Relaxed point defects in GeSi4 (R3m)

Each is one defect in a periodic cell, named by the atoms that it adds and removes. Nearby atoms may have rearranged, and its site needn't be the most stable one. Unless it was free, the lattice is the bulk crystal's, which may come from another functional.

One interstitial Si atom (Ge14Si57, charge +1, atomic moments summing to 0.3 μB), loosely relaxed in r2SCAN:
71
Lattice="-7.7556 -6.7165 0 1.9389 -10.0748 0 0 -2.2388 15.8287" pbc="T T T"
Ge 0.009 -6.72 -0.001
Si -1.95 -3.359 2.269
Si -5.801 -16.787 2.394
Si -3.915 -13.432 2.394
Si -5.804 -10.066 2.396
Si -1.955 -10.075 2.398
Si -3.874 -6.734 2.402
Si -0.015 -6.733 2.404
Si 0.01 -11.172 3.142
Si -3.904 -4.488 3.147
Si 0.023 -4.492 3.141
Si -5.829 -14.563 3.181
Si -3.87 -11.206 3.167
Si -5.807 -7.839 3.171
Si -1.934 -7.845 3.188
Si -1.943 -3.392 4.699
Si -5.837 -14.56 5.523
Si -3.875 -11.168 5.51
Si 0.014 -11.134 5.526
Si -5.794 -7.836 5.515
Si -1.946 -7.846 5.53
Si -3.954 -4.499 5.555
Si 0.056 -4.512 5.558
Ge -3.947 -15.697 6.405
Ge -5.727 -12.352 6.39
Ge -1.96 -12.29 6.391
Ge -3.869 -8.953 6.377
Ge -0.003 -8.911 6.421
Ge -1.94 -5.642 6.416
Ge 0.061 -2.239 6.406
Si -3.893 -15.67 8.801
Si -5.817 -12.307 8.788
Si -1.942 -12.303 8.805
Si -3.884 -8.948 8.774
Si -0.012 -8.936 8.815
Si -1.943 -5.594 8.826
Si -0.005 -2.228 8.812
Si -3.874 -13.434 9.547
Si -5.809 -10.073 9.539
Si -1.941 -10.068 9.546
Si -3.88 -6.722 9.545
Si -5.825 -16.784 9.56
Si 0.009 -6.708 9.561
Si -1.936 -3.355 9.553
Si -5.827 -16.79 11.912
Si -3.884 -13.431 11.9
Si -0.006 -13.43 11.905
Si -5.818 -10.069 11.895
Si -1.943 -10.081 11.896
Si -3.883 -6.716 11.897
Si -0.004 -6.707 11.91
Si -1.942 -14.555 12.645
Si -1.935 -7.845 12.641
Si -5.815 -14.553 12.663
Si -3.874 -11.195 12.662
Si 0.002 -11.198 12.667
Si -5.814 -7.837 12.662
Si 0.012 -4.473 12.652
Si -5.823 -14.552 15.005
Si -1.971 -14.537 14.987
Si -3.883 -11.19 15.009
Si -0.003 -11.194 15.014
Si -1.941 -7.857 14.985
Si -5.818 -7.835 15.007
Si 0.023 -4.463 14.991
Ge -1.937 -5.597 15.693
Ge -3.88 -15.679 15.818
Ge -5.806 -12.324 15.82
Ge -1.934 -12.316 15.824
Ge -7.745 -8.958 15.822
Ge -3.871 -8.957 15.825

One interstitial Si atom (Ge32Si129, charge +2), relaxed in r2SCAN:
161
Lattice="-15.5111 0 0 -7.7556 -13.433 0 -7.7556 4.4777 15.8287" pbc="T T T"
Si -17.45 -10.074 2.294
Si -21.354 -10.061 2.391
Si -13.546 -10.062 2.39
Si -9.694 -10.068 2.398
Si -19.412 -6.703 2.387
Si -15.488 -6.701 2.392
Si -11.626 -6.713 2.395
Si -7.761 -6.712 2.396
Si -17.449 -3.356 2.396
Si -13.566 -3.362 2.398
Si -9.694 -3.367 2.394
Si -5.821 -3.363 2.397
Si -15.511 -0.001 2.397
Si -11.634 -0.029 2.391
Si -7.755 -0.027 2.391
Si -3.875 -0.001 2.396
Si -19.424 -11.213 3.135
Si -15.475 -11.213 3.135
Si -17.451 -7.795 3.136
Si -23.276 -11.198 3.167
Si -11.624 -11.199 3.166
Si -21.337 -7.829 3.163
Si -13.563 -7.829 3.162
Si -9.694 -7.832 3.169
Si -19.386 -4.468 3.168
Si -15.511 -4.467 3.168
Si -11.632 -4.478 3.169
Si -7.757 -4.477 3.17
Si -17.449 -1.118 3.164
Si -13.58 -1.123 3.167
Si -9.695 -1.131 3.163
Si -5.808 -1.123 3.166
Si -17.451 -10.083 4.755
Si -23.282 -11.187 5.514
Si -19.452 -11.229 5.542
Si -15.441 -11.234 5.544
Si -11.611 -11.186 5.513
Si -21.363 -7.819 5.507
Si -17.446 -7.76 5.543
Si -13.539 -7.817 5.505
Si -9.696 -7.831 5.517
Si -19.405 -4.467 5.513
Si -15.494 -4.466 5.515
Si -11.629 -4.483 5.517
Si -7.76 -4.482 5.518
Si -9.693 -1.158 5.507
Si -17.446 -1.118 5.511
Si -13.571 -1.138 5.514
Si -5.815 -1.139 5.512
Ge -9.695 -5.597 6.35
Ge -19.38 -2.233 6.346
Ge -15.516 -2.233 6.348
Ge -11.637 -2.247 6.349
Ge -23.279 -8.956 6.351
Ge -11.627 -8.956 6.351
Ge -19.441 -8.921 6.391
Ge -15.459 -8.927 6.391
Ge -21.33 -5.588 6.353
Ge -13.57 -5.588 6.352
Ge -17.447 -5.505 6.382
Ge -7.749 -2.245 6.352
Ge -17.448 1.113 6.351
Ge -13.653 1.073 6.382
Ge -9.694 1.058 6.394
Ge -5.731 1.076 6.383
Si -19.389 -2.24 8.75
Si -23.268 -8.953 8.753
Si -19.393 -8.952 8.799
Si -15.507 -8.954 8.8
Si -11.632 -8.952 8.754
Si -21.331 -5.596 8.755
Si -17.45 -5.586 8.78
Si -13.571 -5.597 8.754
Si -9.695 -5.598 8.753
Si -15.51 -2.24 8.751
Si -11.631 -2.242 8.752
Si -7.756 -2.241 8.754
Si -17.45 1.121 8.753
Si -13.583 1.114 8.779
Si -9.697 1.115 8.802
Si -5.807 1.112 8.781
Si -25.206 -10.074 9.517
Si -21.34 -10.078 9.53
Si -17.451 -10.073 9.534
Si -13.561 -10.079 9.529
Si -23.269 -6.715 9.521
Si -19.392 -6.703 9.53
Si -15.51 -6.704 9.531
Si -11.634 -6.714 9.521
Si -21.326 -3.356 9.518
Si -13.572 -3.356 9.517
Si -9.694 -3.359 9.52
Si -17.45 -3.345 9.531
Si -19.378 -0.006 9.53
Si -15.523 -0.007 9.53
Si -11.645 -0.009 9.53
Si -7.748 -0.007 9.53
Si -27.145 -6.718 11.877
Si -23.264 -6.718 11.878
Si -19.388 -6.715 11.887
Si -15.509 -6.716 11.889
Si -25.204 -3.356 11.877
Si -21.321 -3.355 11.873
Si -17.449 -3.357 11.888
Si -13.576 -3.356 11.872
Si -23.265 -0.001 11.887
Si -19.386 -0.002 11.887
Si -15.512 -0.001 11.886
Si -11.633 -0.002 11.887
Si -21.325 3.358 11.887
Si -17.448 3.352 11.872
Si -13.573 3.358 11.887
Si -9.693 3.357 11.89
Si -25.205 -7.841 12.635
Si -23.26 -4.474 12.635
Si -11.637 -4.474 12.633
Si -21.327 -7.835 12.653
Si -17.449 -7.835 12.652
Si -13.571 -7.835 12.654
Si -19.388 -4.475 12.653
Si -15.51 -4.474 12.653
Si -21.325 -1.119 12.654
Si -17.449 -1.119 12.656
Si -13.574 -1.121 12.652
Si -9.693 -1.12 12.652
Si -19.385 2.238 12.651
Si -15.513 2.238 12.652
Si -11.634 2.239 12.652
Si -7.753 2.239 12.653
Si -25.202 -7.862 14.98
Si -29.082 -7.837 15.002
Si -21.322 -7.838 15.001
Si -17.446 -7.836 15
Si -27.165 -4.465 14.979
Si -23.242 -4.463 14.981
Si -19.381 -4.475 15.002
Si -15.514 -4.475 15
Si -25.203 -1.117 15
Si -21.32 -1.116 15.002
Si -17.447 -1.12 15
Si -13.576 -1.117 15
Si -23.263 2.239 15.002
Si -19.386 2.233 14.998
Si -15.509 2.231 15.001
Si -11.631 2.238 15
Ge -25.204 -5.596 15.702
Ge -27.145 -8.957 15.814
Ge -19.385 -8.956 15.82
Ge -15.51 -8.955 15.822
Ge -21.322 -5.599 15.814
Ge -17.448 -5.598 15.823
Ge -13.575 -5.598 15.815
Ge -23.265 -2.231 15.816
Ge -19.386 -2.237 15.821
Ge -15.511 -2.237 15.822
Ge -11.633 -2.234 15.812
Ge -21.326 1.121 15.823
Ge -17.449 1.118 15.82
Ge -13.569 1.12 15.822
Ge -9.692 1.122 15.82
Ge -15.505 4.474 15.815

One interstitial Ge atom (Ge33Si128, charge +2), relaxed in r2SCAN:
161
Lattice="-15.5111 0 0 -7.7556 -13.433 0 -7.7556 4.4777 15.8287" pbc="T T T"
Si -17.451 -10.073 2.259
Si -21.355 -10.061 2.387
Si -13.543 -10.061 2.386
Si -9.693 -10.071 2.398
Si -19.413 -6.7 2.387
Si -15.486 -6.697 2.387
Si -11.624 -6.711 2.397
Si -7.764 -6.71 2.398
Si -17.449 -3.353 2.396
Si -13.568 -3.358 2.398
Si -9.694 -3.366 2.398
Si -5.819 -3.359 2.398
Si -15.513 0.001 2.396
Si -11.636 -0.03 2.387
Si -7.753 -0.028 2.386
Si -3.872 0 2.395
Si -19.433 -11.219 3.13
Si -15.463 -11.219 3.13
Si -17.448 -7.781 3.131
Si -23.273 -11.197 3.167
Si -11.623 -11.199 3.166
Si -21.337 -7.829 3.162
Si -13.561 -7.828 3.161
Si -9.693 -7.837 3.17
Si -19.385 -4.467 3.166
Si -15.51 -4.465 3.167
Si -11.633 -4.476 3.171
Si -7.753 -4.475 3.17
Si -17.447 -1.117 3.167
Si -13.58 -1.122 3.167
Si -9.693 -1.128 3.163
Si -5.805 -1.121 3.166
Ge -17.446 -10.08 4.765
Si -23.287 -11.184 5.515
Si -11.604 -11.185 5.514
Si -21.365 -7.814 5.507
Si -13.533 -7.813 5.506
Si -9.695 -7.829 5.518
Si -19.405 -4.463 5.513
Si -15.49 -4.457 5.515
Si -11.627 -4.482 5.519
Si -7.759 -4.479 5.518
Si -9.694 -1.162 5.508
Si -17.446 -1.117 5.514
Si -13.573 -1.141 5.515
Si -5.81 -1.144 5.513
Si -15.402 -11.254 5.562
Si -19.486 -11.248 5.558
Si -17.446 -7.717 5.56
Ge -23.277 -8.954 6.351
Ge -11.622 -8.955 6.354
Ge -19.449 -8.915 6.397
Ge -15.446 -8.919 6.397
Ge -21.329 -5.586 6.354
Ge -13.566 -5.586 6.353
Ge -9.691 -5.596 6.352
Ge -17.443 -5.48 6.394
Ge -19.376 -2.234 6.35
Ge -15.514 -2.232 6.354
Ge -11.637 -2.249 6.353
Ge -7.746 -2.246 6.354
Ge -9.691 1.046 6.399
Ge -17.445 1.112 6.354
Ge -13.669 1.064 6.393
Ge -5.707 1.064 6.395
Si -23.27 -8.952 8.755
Si -19.391 -8.952 8.8
Si -15.508 -8.954 8.801
Si -11.629 -8.952 8.756
Si -21.332 -5.593 8.757
Si -17.45 -5.59 8.79
Si -13.569 -5.594 8.756
Si -9.695 -5.597 8.755
Si -19.384 -2.237 8.755
Si -15.512 -2.235 8.757
Si -11.633 -2.243 8.756
Si -7.754 -2.242 8.757
Si -17.451 1.118 8.757
Si -13.577 1.117 8.789
Si -9.693 1.118 8.802
Si -5.809 1.117 8.791
Si -25.204 -10.078 9.519
Si -21.338 -10.073 9.534
Si -17.449 -10.073 9.543
Si -13.559 -10.073 9.535
Si -23.267 -6.715 9.521
Si -19.395 -6.705 9.534
Si -15.504 -6.706 9.534
Si -11.632 -6.715 9.521
Si -21.32 -3.353 9.519
Si -13.575 -3.355 9.519
Si -9.693 -3.359 9.52
Si -17.447 -3.349 9.535
Si -19.38 -0.004 9.535
Si -15.518 -0.002 9.533
Si -11.637 -0.01 9.534
Si -7.748 -0.01 9.535
Si -27.144 -6.716 11.877
Si -23.264 -6.716 11.876
Si -19.387 -6.713 11.89
Si -15.509 -6.714 11.89
Si -25.204 -3.355 11.876
Si -21.319 -3.353 11.874
Si -17.448 -3.353 11.89
Si -13.577 -3.353 11.873
Si -23.262 0 11.89
Si -19.383 -0.001 11.891
Si -15.513 -0.001 11.888
Si -11.634 -0.001 11.89
Si -21.324 3.359 11.891
Si -17.448 3.352 11.873
Si -13.572 3.358 11.889
Si -9.693 3.359 11.899
Si -25.203 -7.842 12.631
Si -21.327 -7.834 12.65
Si -23.258 -4.472 12.631
Si -11.637 -4.473 12.631
Si -17.447 -7.831 12.656
Si -13.568 -7.833 12.651
Si -19.385 -4.473 12.653
Si -15.509 -4.473 12.652
Si -21.322 -1.119 12.653
Si -17.447 -1.118 12.664
Si -13.574 -1.119 12.653
Si -9.692 -1.119 12.65
Si -19.383 2.237 12.653
Si -15.511 2.237 12.651
Si -11.633 2.238 12.655
Si -7.75 2.238 12.656
Si -25.203 -7.865 14.975
Si -29.084 -7.837 14.999
Si -21.32 -7.838 14.997
Si -17.446 -7.834 15.004
Si -27.169 -4.461 14.975
Si -23.24 -4.461 14.975
Si -19.382 -4.473 15
Si -15.515 -4.472 14.999
Si -25.204 -1.113 14.998
Si -21.319 -1.116 15
Si -17.448 -1.118 15.008
Si -13.577 -1.116 15
Si -23.263 2.239 15.003
Si -19.385 2.232 14.999
Si -15.51 2.233 14.999
Si -11.631 2.239 15.003
Ge -25.204 -5.596 15.684
Ge -23.258 -8.958 15.81
Ge -19.383 -8.955 15.82
Ge -15.508 -8.955 15.822
Ge -21.32 -5.599 15.811
Ge -17.447 -5.596 15.822
Ge -13.576 -5.598 15.811
Ge -23.263 -2.23 15.811
Ge -19.385 -2.238 15.823
Ge -15.509 -2.237 15.824
Ge -11.632 -2.231 15.812
Ge -21.324 1.12 15.822
Ge -17.446 1.12 15.824
Ge -13.568 1.121 15.822
Ge -9.69 1.122 15.821
Ge -19.39 4.474 15.812
